Relaxed point defects in CdAl4Se4As2 (C222)

Each is one defect in a periodic cell, named by the atoms that it adds and removes. Nearby atoms may have rearranged, and its site needn't be the most stable one. Unless it was free, the lattice is the bulk crystal's, which may come from another functional.

Be in place of one Al atom (Al19As10BeCd5Se20, charge +1), loosely relaxed in r2SCAN+rVV10:
55
Lattice="-8.7235 -2.7814 5.5558 8.7235 -8.3442 0 0 5.5628 11.1116" pbc="T T T"
Cd 0.016 -0.004 0.036
Se 1.519 -3.928 1.596
Al 5.759 -8.376 2.717
Al 2.925 -5.539 2.759
Se -1.488 -4.05 3.931
Se 1.479 -7.057 3.958
Se 7.199 -6.849 3.981
As 4.404 -4.18 4.146
As -4.381 -1.407 4.118
Se 2.309 -0.729 4.186
Al 2.862 -8.36 5.448
Al -2.919 -2.833 5.428
Cd 0 -5.538 5.522
Al -2.896 -8.339 5.56
Al 5.816 -5.606 5.561
Al -5.792 -5.53 5.56
Al 3.147 -2.77 5.621
Cd -0.044 0.112 5.621
As 4.278 -6.989 6.876
As -4.33 -4.121 6.879
Se 1.542 -3.958 6.993
Se -1.536 -1.596 7.006
Se -7.138 -1.272 7.042
Se -1.498 -7.052 7.072
Se 7.219 -4.374 7.113
As 4.457 -1.406 7.085
Se 1.452 1.531 7.22
Be -5.749 -2.737 7.779
Al -3.097 -0.185 8.178
Al 2.896 -5.553 8.302
Al -2.929 -5.522 8.294
Al 5.858 -2.842 8.431
Al 2.937 -0.009 8.403
Se 1.467 -7.088 9.557
Se -1.518 -4.025 9.593
Se 1.486 -1.513 9.617
Se -1.762 1.248 9.594
As 4.321 -4.2 9.734
As -4.638 -1.658 9.876
Cd -0.033 -5.578 11.134
Al 2.901 -2.789 11.122
Al -3.009 2.72 11.096
Al -2.881 -2.849 11.192
Al -5.949 -0.002 11.173
Cd 0.04 0.057 11.169
As 4.353 -1.372 12.467
As -4.418 1.339 12.485
Se 1.489 -4.048 12.633
Se -1.504 -1.516 12.637
Se -1.56 3.999 12.573
Al -2.952 -0.028 13.874
Al -5.832 2.759 13.873
Se -1.472 -4.045 15.17
Se -7.229 1.25 15.155
As -4.356 -1.385 15.32

Be in place of one Al atom (Al39As20BeCd10Se40, charge -1), relaxed in r2SCAN+rVV10:
110
Lattice="8.7235 2.7814 11.1116 -8.7235 2.7814 11.1116 0 -11.1256 11.1116" pbc="T T T"
Se 1.527 -1.52 4.023
Cd 0.009 -0.009 5.553
As -4.37 1.392 6.94
Se 1.531 -4.041 7.077
Se -1.525 -1.503 7.089
Se 1.517 1.526 7.082
Al 2.93 -0.003 8.331
Al -2.921 0.047 8.376
Se 1.533 -7.09 9.58
Se -1.518 -4.054 9.585
Se 1.508 -1.502 9.597
As -4.361 -1.385 9.737
As 4.358 1.391 9.73
Se -1.625 1.59 9.663
Cd 0.014 -5.576 11.101
Al -2.92 -2.776 11.108
Al 2.913 -2.773 11.105
Al -5.764 0.043 11.133
Al 5.797 0 11.107
Cd -0.072 0.058 11.065
Cd -8.694 2.781 11.112
Be -2.948 2.778 11.111
As -4.287 1.472 12.401
As -4.367 -4.175 12.482
As 4.36 -1.391 12.49
Se 1.535 -9.601 12.64
Se -1.526 -7.086 12.63
Se 1.518 -4.041 12.634
Se -1.518 -1.523 12.635
Se 7.198 1.264 12.629
Se 1.519 1.512 12.626
Al -2.958 0.042 13.835
Al -5.747 2.749 13.849
Al -2.944 -5.565 13.886
Al 2.942 -5.572 13.877
Al -5.777 -2.774 13.893
Al 5.786 -2.78 13.892
Al 2.931 0.003 13.885
Al 5.782 2.779 13.892
Se -1.523 -9.611 15.144
Se 1.517 -7.076 15.142
Se -1.521 -4.046 15.135
Se 1.518 -1.519 15.142
Se -1.517 1.52 15.14
Se 7.2 -1.259 15.153
As -4.363 -6.959 15.289
As 4.36 -4.176 15.286
As -4.343 -1.379 15.278
As 4.356 1.39 15.294
Al 5.804 -5.582 16.647
Al -2.926 -8.353 16.677
Al 2.922 -8.353 16.656
Al -5.795 -5.56 16.672
Cd -0.013 -5.569 16.67
Cd -8.714 -2.782 16.666
Al -2.923 -2.786 16.664
Al 2.923 -2.779 16.663
Al -5.795 0.001 16.653
Cd -0.012 0.005 16.664
Al 5.802 0.012 16.681
Al -2.924 2.783 16.65
Al 2.921 2.795 16.671
As 4.357 -6.955 18.038
As 4.358 -1.389 18.047
As -4.362 1.393 18.042
As -4.345 -4.187 18.055
Se -1.521 -7.09 18.191
Se 7.196 -4.308 18.178
Se 1.523 -4.043 18.188
Se -1.523 -1.523 18.196
Se 1.521 1.516 18.189
Se -1.525 4.043 18.187
Al 5.783 -8.345 19.441
Al 2.932 -5.57 19.448
Al -5.777 -2.791 19.44
Al 5.786 -2.785 19.441
Al -2.942 0 19.446
Al -5.749 -8.314 19.486
Al -2.958 -5.607 19.498
Al 2.941 0.008 19.458
Se 1.514 -7.075 20.702
Se 7.202 -6.832 20.702
Se -1.514 -4.045 20.694
Se 1.513 -1.52 20.695
Se -1.521 1.517 20.701
Se 1.528 4.04 20.69
As 4.36 -4.175 20.842
As -4.365 -1.39 20.85
As -4.286 -7.038 20.93
Al 2.911 -8.343 22.218
Al -5.762 -5.602 22.193
Al 5.796 -5.571 22.22
Al -2.919 -2.795 22.219
Al 2.912 -2.787 22.22
Cd 0.015 0.012 22.234
Cd -0.072 -5.624 22.266
As 4.356 -6.958 23.601
As -4.361 -4.179 23.596
Se -1.625 -7.158 23.672
Se 1.512 -4.061 23.731
Se -1.521 -1.514 23.746
Se 1.537 1.529 23.751
Al -2.919 -5.612 24.956
Al 2.928 -5.564 25.001
Se 1.511 -7.088 26.247
Se -1.52 -4.065 26.241
Se 1.526 -1.52 26.25
As -4.367 -6.956 26.392
Cd 0.009 -5.555 27.781
Se 1.531 -4.039 29.306

Be in place of one Al atom (Al39As20BeCd10Se40, atomic moments summing to 0.6 μB), relaxed in r2SCAN+rVV10:
110
Lattice="8.7235 2.7814 11.1116 -8.7235 2.7814 11.1116 0 -11.1256 11.1116" pbc="T T T"
Se 1.536 -1.525 4.016
Cd 0.014 -0.014 5.549
As -4.375 1.378 6.934
Se 1.548 -4.052 7.066
Se -1.515 -1.513 7.088
Se 1.518 1.519 7.082
Al 2.945 0.001 8.326
Al -2.94 0.013 8.352
Se 1.541 -7.096 9.575
Se -1.51 -4.06 9.576
Se 1.52 -1.516 9.572
As -4.372 -1.403 9.731
As 4.369 1.388 9.732
Se -1.656 1.559 9.684
Cd 0.016 -5.58 11.099
Al -2.92 -2.795 11.092
Al 2.919 -2.777 11.105
Al -5.786 0.022 11.114
Al 5.808 -0.003 11.109
Cd 0 0.05 11.052
Cd -8.707 2.778 11.112
Be -2.924 2.777 11.111
Al 2.926 2.779 11.106
As -4.315 1.47 12.391
As -4.356 -4.183 12.483
As 4.365 -1.394 12.484
Se 1.514 -9.595 12.646
Se -1.512 -7.094 12.631
Se 1.514 -4.038 12.629
Se -1.513 -1.508 12.603
Se 7.208 1.256 12.635
Se 1.522 1.52 12.631
Al -2.929 0.051 13.822
Al -2.934 -5.579 13.881
Al 2.931 -5.56 13.888
Al -5.766 -2.78 13.889
Al 5.789 -2.778 13.895
Al 2.94 -0.003 13.884
Al -5.765 2.773 13.854
Al 5.788 2.772 13.889
Se -1.517 -9.619 15.143
Se 1.512 -7.084 15.139
Se -1.508 -4.06 15.14
Se 1.518 -1.524 15.132
Se -1.509 1.551 15.114
Se 7.207 -1.258 15.151
As -4.35 -6.968 15.293
As 4.363 -4.175 15.288
As -4.329 -1.372 15.274
As 4.361 1.385 15.292
Cd 0.008 0.013 16.648
Al -2.924 -8.376 16.673
Al 2.917 -8.345 16.663
Al -5.786 -5.576 16.674
Cd 0.008 -5.584 16.686
Al 5.805 -5.578 16.652
Al -2.898 -2.788 16.666
Al 2.923 -2.781 16.662
Al -5.786 0.009 16.653
Al 5.804 0.004 16.679
Al -2.918 2.8 16.655
Al 2.914 2.778 16.664
As 4.362 -6.957 18.04
As 4.36 -1.396 18.046
As -4.346 1.395 18.037
As -4.33 -4.201 18.061
Se -1.515 -7.125 18.211
Se 7.206 -4.315 18.182
Se 1.523 -4.043 18.195
Se -1.506 -1.515 18.191
Se 1.513 1.517 18.193
Se -1.515 4.045 18.188
Al 5.79 -8.344 19.443
Al 2.941 -5.568 19.447
Al -5.766 -2.791 19.446
Al 5.788 -2.793 19.438
Al 2.93 -0.009 19.447
Al -5.766 -8.346 19.482
Al -2.93 -5.625 19.513
Al -2.931 0.007 19.45
Se 1.52 -7.088 20.697
Se 7.21 -6.83 20.698
Se -1.514 -4.061 20.72
Se 1.511 -1.53 20.698
Se -1.509 1.519 20.701
Se 1.51 4.026 20.686
As 4.365 -4.177 20.848
As -4.352 -1.389 20.849
As -4.312 -7.045 20.942
Al -5.781 -5.591 22.217
Al 5.806 -5.573 22.219
Al -2.918 -2.782 22.237
Al 2.917 -2.79 22.22
Cd 0.019 0.009 22.232
Cd 0.001 -5.615 22.27
Se -1.658 -7.122 23.636
As 4.366 -6.961 23.599
As -4.371 -4.166 23.603
Se 1.521 -4.051 23.755
Se -1.51 -1.513 23.755
Se 1.54 1.526 23.759
Al -2.94 -5.584 24.982
Al 2.941 -5.573 25.004
Se 1.513 -7.087 26.247
Se -1.513 -4.06 26.242
Se 1.544 -1.52 26.262
As -4.372 -6.951 26.4
Cd 0.015 -5.553 27.783
Cd 0.003 -0.005 27.776
Se 1.539 -4.042 29.317
